Relaxed structures: amorphous Ge43As20Te19Se18

A learned potential made each cell by melting and quenching, and DFT then relaxed it at 0 K.

A cell of the glass, with its volume free (20 As, 43 Ge, 18 Se and 19 Te atoms), relaxed in r2SCAN+rVV10:
100
Lattice="13.912 0 0 0 13.912 0 0 0 13.912" pbc="T T T"
Ge 4.96 4.831 0.012
As 3.91 9.394 0.039
Se 13.643 3.765 0.061
Ge 10.744 8.663 0.473
As 6.884 0.295 0.638
As 1.758 10.31 0.844
As 6.28 11.808 0.801
As 2.761 12.572 0.781
Ge 11.776 5.087 0.88
Te 2.818 6.18 1.105
Te 13.089 7.474 1.373
Ge 1.954 3.531 1.951
Ge 7.188 7.924 1.984
Ge 10.297 13.272 2.118
Se 1.236 0.999 2.386
As 9.587 7.406 2.388
As 11.224 1.692 2.529
Se 11.985 11.634 2.66
Ge 7.039 0.381 3.075
Ge 1.227 9.389 3.243
Ge 11.857 5.923 3.339
Se 4.053 3.203 3.415
Te 6.383 5.795 3.358
Ge 3.902 6.543 3.474
Te 4.027 9.253 3.51
Ge 13.213 1.115 3.85
As 0.499 4.837 3.818
Ge 7.544 10.64 3.839
Te 4.807 13.043 3.861
Ge 3.081 1.151 4.023
Se 7.691 2.434 4.092
Se 8.754 12.879 4.093
Ge 9.54 9.066 4.208
Te 1.469 11.86 4.48
Ge 10.038 2.139 4.637
Ge 12.868 12.691 4.651
Te 11.952 9.126 5.189
As 2.311 5.791 5.321
As 13.852 2.984 5.367
Te 10.413 4.439 5.829
Se 8.681 7.494 6.005
As 1.477 8.122 6.044
Ge 2.02 1.856 6.129
As 3.631 9.355 6.151
Ge 7.122 11.092 6.365
As 5.145 7.427 6.57
Se 10.843 1.078 6.713
Se 5.351 4.137 6.784
As 5.236 0.606 6.952
Ge 11.03 7.46 7.11
Ge 12.033 12.85 7.069
Ge 2.149 11.866 7.206
Ge 7.056 8.817 7.314
Se 0.866 0.175 7.431
As 7.544 1.08 7.418
Ge 12.22 3.315 7.621
Te 9.473 11.577 7.629
Ge 5.267 12.144 7.694
Ge 3.371 3.195 7.783
Te 13.642 5.76 7.769
Se 13.837 10.575 7.987
Ge 6.878 3.23 8.452
Ge 3.956 6.918 8.607
As 0.976 8.471 8.573
Ge 2.128 5.149 8.704
Ge 10.365 9.291 8.774
As 4.068 1.277 9.184
Te 8.656 5.077 9.403
Te 3.483 9.334 9.651
Ge 7.263 0.495 9.791
Te 7.92 8.722 9.813
Ge 11.072 4.092 10.002
Ge 12.996 12.114 9.978
Se 5.475 5.983 10.12
As 6.053 12.317 10.074
Te 9.855 0.514 10.409
Te 13.734 1.84 10.409
As 5.797 2.41 10.494
Ge 8.356 11.381 10.528
Se 11.871 6.233 10.885
Se 1.91 4.721 11.026
Te 11.432 10.119 11.031
Se 1.212 11.573 11.347
Ge 2.277 1.438 11.482
Ge 10.288 2.633 11.903
Ge 3.867 5.813 11.872
Ge 2.998 8.136 12.037
Se 0.662 7.987 12.084
Ge 8.436 5.614 12.236
Ge 12.544 1.982 12.743
Ge 10.662 6.468 12.943
Ge 1.304 13.498 12.88
Ge 13.822 10.132 12.999
As 4.414 11.655 13.033
Te 6.715 7.353 13.283
Te 8.227 3.252 13.398
Se 8.239 11.074 13.428
Ge 9.212 13.413 13.706
Se 12.898 13.707 13.655
Te 3.346 2.404 13.765

A cell of the glass, with its volume free (20 As, 43 Ge, 18 Se and 19 Te atoms), relaxed in r2SCAN+rVV10:
100
Lattice="14.024 0 0 0 14.024 0 0 0 14.024" pbc="T T T"
Te 5.91 3.825 0.137
Te 14.02 7.518 0.143
Ge 6.27 9.982 0.17
Ge 10.912 12.726 0.497
Ge 8.425 12.569 0.838
Ge 11.906 6.124 0.957
As 9.85 7.422 1.045
As 11.517 1.055 1.056
As 4.137 7.411 1.433
Te 4.313 13.335 1.516
As 7.82 0.796 1.64
As 12.45 10.971 1.58
Ge 3.796 10.088 1.745
As 0.434 12.435 1.82
Te 6.666 6.909 1.895
Se 7.659 10.681 2.094
Ge 0.255 9.182 2.294
Ge 13.356 0.458 2.515
Te 0.984 2.557 2.503
Te 2.787 5.439 2.561
Se 9.2 3.827 2.665
Ge 9.848 1.498 2.832
Ge 3.144 1.092 3.037
As 10.433 8.82 2.959
Ge 6.076 0.387 3.268
As 12.604 5.47 3.274
As 4.942 2.643 3.477
As 12.615 7.888 3.696
As 2.22 9.474 3.754
Ge 1.062 11.667 4.112
Se 10.465 12.102 4.101
Ge 10.375 5.12 4.315
Ge 6.852 7.227 4.539
Ge 9.337 7.404 4.649
Se 13.059 0.548 4.931
Ge 2.495 13.625 4.891
Ge 10.472 0.277 5.019
Ge 0.129 2.862 5.227
Ge 4.845 8.61 5.243
Ge 8.723 10.744 5.425
As 6.39 13.125 5.37
Se 4.224 12.115 5.54
Se 8.19 1.883 5.629
Ge 4.426 2.873 5.913
Se 7.032 5.262 5.945
Ge 12.405 8.776 6.016
Ge 13.712 10.995 6.127
Se 11.103 3.954 6.261
Se 3.59 6.799 6.447
As 10.007 8.74 6.588
Ge 6.149 1.197 6.657
Te 2.163 1.549 6.693
Se 13.558 7.148 7.302
Ge 5.031 4.986 7.354
Te 6.171 9.615 7.389
Ge 10.661 13.581 7.405
Ge 9.027 3.327 7.477
Te 1.847 10.412 7.618
Te 8.684 12.036 7.826
Ge 12.669 12.253 8.032
Ge 7.851 7.66 8.43
Ge 4.052 8.302 8.631
Ge 0.126 8.871 8.846
As 10.372 1.463 8.86
Ge 6.636 1.014 9.047
Te 13.108 3.841 9.306
Te 0.189 13.848 9.381
As 12.159 10.233 9.547
Te 4.492 13.71 9.657
Ge 7.991 5.145 9.888
Se 5.72 6.669 9.863
Se 6.106 3.157 10.086
As 8.712 0.17 10.157
Se 11.454 6.965 10.241
Se 8.354 9.324 10.266
Se 2.829 3.765 10.413
Ge 10.825 4.65 10.586
Te 1.538 7.399 10.558
Ge 12.378 1.353 10.662
Se 4.62 10.038 10.967
Ge 0.754 4.667 11.136
Ge 9.696 7.799 11.547
As 13.357 11.206 11.508
Ge 6.385 8.345 11.819
Te 11.159 12.639 11.845
As 4.505 0.306 12.201
Ge 6.248 2.092 12.28
Se 8.308 5.973 12.278
Te 8.836 1.63 12.353
Ge 2.988 2.326 12.411
Ge 3.156 8.811 12.364
Te 6.982 12.107 12.737
Te 0.519 1.448 12.77
As 4.325 6.792 13.068
Te 11.553 4.12 13.292
Ge 12.54 9.717 13.398
As 10.097 9.242 13.463
Ge 0.239 4.024 13.566
Se 2.167 10.362 13.849
Ge 3.289 4.479 13.959

A cell of the glass, with its volume free (20 As, 43 Ge, 18 Se and 19 Te atoms), relaxed in r2SCAN+rVV10:
100
Lattice="14.148 0 0 0 14.148 0 0 0 14.148" pbc="T T T"
As 5.051 10.818 0.022
Te 13.698 13.461 0.07
Ge 4.603 7.1 0.295
Se 8.997 7.56 0.469
Ge 2.21 5.986 0.709
Se 10.012 13.646 0.698
Ge 3.933 1.599 0.968
Ge 6.051 5.253 1.185
Ge 6.158 12.634 1.265
Se 1.745 2.505 1.41
Ge 13.489 11.009 1.358
Ge 14.023 5.418 1.646
Ge 4.865 9.099 1.811
Ge 1.841 11.091 1.757
Te 12.75 7.697 1.868
Ge 0.53 0.561 2.179
Ge 7.893 6.472 2.278
Se 2.523 8.843 2.323
Te 5.399 3.16 2.519
As 4.674 14.047 2.631
Te 12.497 1.925 3.049
Te 7.878 11.641 2.951
Te 9.687 4.769 3.241
As 3.233 12.226 3.46
Ge 13.866 4.141 3.821
Ge 11.378 6.758 3.817
Ge 6.1 9.939 3.85
Ge 7.672 8.044 4.166
Ge 1.165 13.355 4.287
Te 10.104 8.86 4.647
Te 11.361 12.761 4.587
As 7.742 1.188 4.817
Se 14.1 9.898 4.784
As 1.868 3.725 5.025
As 2.301 1.287 5.292
Ge 12.986 0.696 5.445
Te 12.831 5.677 5.694
Ge 4.685 10.74 5.838
Se 7.034 6.619 5.899
Ge 9.726 0.302 6.024
As 5.189 3.898 5.988
Ge 9.091 5.195 5.993
Te 3.559 8.23 5.968
As 6.092 13.969 6.038
Ge 7.554 3.212 6.299
Ge 12.636 11.072 6.316
Ge 4.46 1.615 6.547
As 11.193 2.218 6.466
Ge 1.379 9.674 6.718
As 8.732 11.014 7.084
As 0.739 3.573 7.243
Te 2.242 12.101 7.234
As 1.149 1.108 7.475
As 12.005 8.941 7.473
Ge 6.343 10.665 7.805
As 9.326 13.161 8.08
Ge 4.645 4.948 8.184
As 13.867 12.073 8.223
Ge 7.106 0.048 8.298
Ge 4.005 7.384 8.568
As 3.378 1.272 8.716
Ge 7.61 2.467 8.668
As 14.055 9.663 8.794
Te 11.858 1.698 8.926
Ge 2.655 3.634 8.85
Se 9.883 5.536 8.875
Te 9.97 9.635 9.014
Te 6.489 8.363 9.092
Se 0.877 6.473 9.395
Ge 9.841 3.195 9.579
Te 5.666 12.506 9.648
Te 6.08 3.921 10.146
As 13.638 4.763 10.334
Se 3.256 9.937 10.642
Ge 9.136 12.1 10.664
Se 1.574 13.366 10.795
Ge 1.411 3.299 11.046
Ge 2.707 6.978 11.027
Ge 9.858 5.902 11.235
Ge 5.712 9.807 11.433
Se 11.499 12.457 11.484
Se 8.335 0.35 11.773
Te 11.527 7.814 11.795
Se 10.368 3.624 11.886
Ge 2.086 11.442 12.078
Se 5.813 7.271 12.283
Ge 13.312 5.968 12.429
Ge 10.841 0.522 12.595
Ge 1.652 1.08 12.553
Se 2.701 4.814 12.554
Se 4.193 1.372 12.79
Ge 7.993 6.334 12.806
As 1.122 7.396 13.024
Te 14.114 9.871 12.998
Te 8.463 10.626 12.983
Se 7.362 4.217 13.65
Ge 7.94 13.135 13.7
Ge 11.009 11.475 13.81
Se 12.679 4.346 14.094
As 3.088 12.214 14.136

A cell of the glass, with its volume free (20 As, 43 Ge, 18 Se and 19 Te atoms), relaxed in r2SCAN+rVV10:
100
Lattice="14.1615 0 0 0 14.1615 0 0 0 14.1615" pbc="T T T"
Ge 7.568 1.491 0.093
Se 6.486 3.736 0.13
Ge 8.299 5.278 0.361
As 12.316 11.777 0.399
Ge 6.532 7.147 0.623
Ge 6.527 9.664 0.78
Ge 13.565 9.698 0.769
Te 1.948 2.056 1.448
Se 12.299 7.764 1.537
Ge 4.871 12.732 1.501
Te 2.018 7.222 1.562
Te 9.057 9.62 1.573
Ge 4.139 3.881 2.246
As 9.874 4.889 2.235
Se 6.528 0.229 2.299
As 1.263 10.425 2.286
As 0.581 12.815 2.328
Te 9.594 2.22 2.366
Ge 2.804 13.873 2.382
Ge 8.735 12.108 2.667
Ge 11.278 12.177 2.707
Ge 13.926 6.6 2.847
Te 5.682 6.382 2.939
Te 5.276 10.568 2.967
As 13.126 4.23 3.064
Ge 5.12 1.845 3.492
Ge 1.018 2.969 3.824
Ge 3.32 7.295 3.94
Se 11.748 10.185 3.986
As 8.623 5.709 4.199
Ge 14.088 9.961 4.292
As 11.912 13.934 4.366
Se 3.633 0.195 4.574
As 10.219 7.511 4.577
Te 2.971 4.608 4.693
As 0.119 13.454 4.726
Ge 8.739 2.163 4.936
Se 6.512 3.049 5.041
Se 0.15 7.673 4.991
Ge 8.865 11.497 5.101
As 12.41 4.552 5.392
Ge 9.977 4.212 5.55
Ge 8.694 9.11 5.698
Se 6.386 8.598 5.897
Ge 1.062 1.527 5.959
As 0.626 11.453 6.132
Ge 10.919 12.509 6.16
Te 6.802 12.706 6.194
As 12.849 2.395 6.537
Ge 8.336 0.526 6.798
Ge 11.052 7.082 7.067
Te 12.656 11.125 7.567
Se 9.6 5.13 7.677
As 0.802 5.317 7.939
Se 10.329 14.076 7.909
Te 3.508 1.944 8.004
Se 9.406 8.958 8.045
Ge 7.17 7.7 8.067
Se 7.294 2.181 8.224
As 13.093 3.868 8.498
Te 4.55 5.946 9.01
Ge 2.628 4.116 9.1
Te 1.275 9.003 9.187
Te 0.008 0.066 9.628
As 3.646 12.323 9.817
Te 6.001 9.57 9.885
Ge 0.331 6.658 9.97
Te 7.925 12.658 10.046
Se 12.101 6.737 10.169
Ge 2.795 0.546 10.29
Ge 7.597 1.069 10.31
Ge 14.106 2.557 10.341
Ge 3.684 8.194 10.636
Te 8.066 6.364 10.775
As 10.46 3.551 10.883
Ge 14.103 10.514 11.119
Ge 5.815 4.795 11.232
As 2.044 3.351 11.33
Ge 5.605 12.664 11.252
Te 10.034 9.711 11.461
Ge 2.192 11.643 11.691
Te 5.457 1.101 11.906
Ge 10.453 13.898 11.901
As 9.137 1.881 11.999
Ge 7.543 8.74 12.003
Ge 12.501 3.014 12.115
Ge 1.107 5.523 12.11
Ge 13.571 13.268 12.277
Ge 9.802 5.344 12.482
As 11.821 6.837 12.609
Te 4.695 6.707 12.928
Se 0.314 8.815 12.92
Se 3.454 10.176 13.17
Se 1.708 13.52 13.189
As 13.25 4.944 13.434
Se 12.255 1.019 13.47
Ge 5.432 11.494 13.484
Ge 10.171 10.97 13.704
Se 9.007 13.042 13.779
Ge 2.754 5.168 14.044

A cell of the glass, with its volume free (20 As, 43 Ge, 18 Se and 19 Te atoms), relaxed in r2SCAN+rVV10:
100
Lattice="14.0164 0 0 0 14.0164 0 0 0 14.0164" pbc="T T T"
Ge 5.292 5.391 0.173
As 1.637 7.845 0.26
As 8.945 5.358 0.726
As 3.421 2.692 0.892
Ge 7.051 9.037 0.852
As 0.502 9.972 0.885
Te 9.487 12.589 0.857
As 5.896 3.082 1.029
Ge 10.665 10.36 1.446
As 13.275 3.144 1.512
As 3.835 10.981 1.452
As 5.248 7.498 1.557
As 9.249 8.397 1.673
Te 13.565 13.777 1.996
Se 9.684 1.762 2.521
Te 0.579 5.205 2.506
Te 6.265 10.887 2.537
Ge 10.992 13.78 2.626
Ge 2.677 3.706 3.033
Ge 10.07 5.386 3.045
Ge 11.404 3.288 3.181
Se 2.393 10.362 3.274
As 12.176 10.496 3.417
Te 4.181 13.862 3.373
Ge 6.96 13.87 3.556
Se 4.535 5.05 3.712
Se 11.803 6.695 4.077
Se 8.036 5.59 4.255
Se 1.504 7.41 4.625
Ge 11.089 12.343 4.677
Ge 2.978 12.009 4.94
Ge 1.768 2.604 5.11
Ge 11.358 8.833 5.088
Se 8.908 9.039 5.179
Se 12.2 2.565 5.332
Se 5.295 8.981 5.285
Se 1.196 13.755 5.279
Te 6.624 2.196 5.434
Ge 3.328 6.139 5.439
Ge 4.034 1.551 5.501
As 7.174 12.381 5.673
Ge 0.069 5.712 5.848
Ge 13.231 12.593 6.044
Ge 8.901 6.609 6.35
Ge 5.072 11.124 6.338
Ge 9.351 11.21 6.393
Ge 10.09 3.246 6.501
Te 0.497 10.4 6.496
Se 2.255 4.415 6.761
Ge 4.414 7.62 7.028
Ge 7.161 0.288 7.2
Se 3.633 0.216 7.493
Ge 12.378 9.202 7.531
Te 6.544 6.232 7.808
Te 9.494 1.034 8.168
Te 0.106 7.197 8.236
Se 12.375 13.252 8.171
Ge 2.543 8.632 8.516
Te 11.348 4.596 8.565
Ge 8.141 10.507 8.602
As 0.835 2.045 8.871
Te 5.282 10.654 8.949
Ge 5.457 0.478 9.044
Se 5.919 2.875 9.063
Ge 0.253 13.739 9.506
As 2.13 12.085 9.56
Te 9.148 8.245 9.781
Ge 8.146 2.693 9.922
Ge 12.978 3.18 10.082
Ge 6.416 7.77 10.262
Se 9.111 12.075 10.293
Te 3.161 6.955 10.529
Ge 9.365 4.885 10.755
Ge 3.382 13.97 10.777
Ge 2.305 2.23 10.857
Te 12.445 10.417 10.999
Ge 6.726 12.974 10.998
Se 11.504 1.569 11.107
Ge 4.167 3.942 11.326
Ge 1.07 10.571 11.333
As 12.944 6.96 11.457
Ge 13.344 0.157 11.758
As 14.008 4.695 11.785
Se 7.78 1.193 11.868
Ge 1.205 8.065 11.857
Ge 9.286 10.033 11.88
Te 6.846 5.632 12.03
Te 6.65 10.053 12.448
Ge 5.601 2.196 12.684
Se 0.967 1.565 12.787
Te 4.633 13.679 13.043
Te 10.057 3.523 13.173
As 3.024 4.728 13.522
As 1.508 11.704 13.469
As 9.874 7.293 13.555
Ge 12.447 4.555 13.68
Ge 12.4 10.342 13.677
Ge 13.226 12.671 13.708
As 12.306 6.994 13.922
As 3.87 8.858 13.99

A cell of the glass, with its volume free (20 As, 43 Ge, 18 Se and 19 Te atoms), relaxed in r2SCAN+rVV10:
100
Lattice="14.1384 0 0 0 14.1384 0 0 0 14.1384" pbc="T T T"
Ge 9.853 7.187 0.063
Ge 1.653 4.634 0.228
Ge 2.329 9.617 0.233
Ge 12.173 8.054 0.277
Te 7.365 0.575 0.409
Se 3.098 2.688 0.354
As 13.945 1.062 0.724
Te 6.975 4.359 0.664
As 4.436 10.814 0.749
Ge 13.047 3.351 0.832
Se 3.148 12.895 1.115
Ge 10.603 3.49 1.196
Se 7.947 10.846 1.485
Se 11.738 10.027 1.575
Ge 5.706 8.454 1.797
As 1.957 1.259 1.927
Ge 9.302 1.457 1.918
Ge 3.698 6.998 1.957
Ge 13.704 7.039 2.056
Se 10.621 13.561 2.198
As 1.675 8.405 2.294
As 0.369 4.696 2.352
Ge 6.97 6.383 2.429
Ge 9.325 7.016 2.469
Ge 12.78 0.338 2.704
Ge 4.706 13.41 2.988
Te 10.623 4.943 3.378
Ge 10.8 8.751 3.414
Se 4.954 1.77 3.488
Ge 7.084 12.084 3.473
Ge 2.669 3.022 3.63
Ge 3.742 5.368 3.836
Se 13.81 12.702 3.767
Se 8.397 1.718 4.108
Se 12.512 2.196 4.234
As 12.711 7.436 4.284
Te 5.768 9.917 4.338
As 1.937 9.563 4.38
Te 6.277 5.251 4.656
As 13.691 9.682 4.758
Se 10.12 10.508 4.852
Te 3.02 13.281 5.072
Se 2.335 6.605 5.325
Ge 10.387 1.894 5.445
Ge 13.452 14.12 5.869
Ge 4.629 1.18 6
Te 1.773 2.484 6.097
Se 10.917 13.73 6.143
Ge 4.69 11.37 6.277
Te 8.854 7.478 6.39
Te 6.69 13.262 6.552
Ge 1.876 4.926 6.98
Ge 10.562 9.404 6.964
Ge 13.134 9.368 7.17
Ge 10.741 3.365 7.5
Ge 9.124 5.301 7.828
Te 13.593 5.46 7.832
Te 13.899 11.81 7.773
As 5.641 6.492 7.852
As 6.827 4.338 7.965
Se 9.623 11.192 8.33
Te 8.957 1.604 8.628
Ge 3.512 5.572 8.722
Ge 11.069 13.979 8.675
Te 13.016 1.798 8.802
Ge 0.063 7.798 8.819
Se 3.369 13.633 8.829
Te 5.584 10.18 8.86
Ge 5.626 12.818 8.909
Te 2.623 8.028 9.134
Ge 8.069 10.045 9.673
As 10.072 6.082 9.999
As 6.045 7.136 10.338
Ge 6.519 4.737 10.395
Ge 13.651 12.057 10.397
Ge 8.415 7.795 10.601
Te 4.01 3.861 10.689
Ge 13.509 0.359 10.871
As 6.713 13.682 10.914
Se 13.264 7.474 10.999
As 1.676 11.12 11.197
Ge 2.798 13.362 11.158
As 8.886 4.291 11.346
Se 11.763 10.873 11.342
Ge 8.912 1.687 11.363
Se 1.431 1.062 11.827
As 7.517 11.498 11.905
As 5.051 10.999 12.446
Te 11.389 0.832 12.473
Ge 13.196 9.303 12.531
As 4.839 13.54 12.544
Te 13.758 4.427 12.704
Se 2.418 7.871 12.764
Ge 8.546 8.869 12.906
Te 6.045 8.096 13.25
As 0.609 11.064 13.426
Ge 9.286 4.857 13.708
As 3.574 6.04 13.833
Ge 11.203 12.534 13.907
Ge 8.628 12.436 13.969
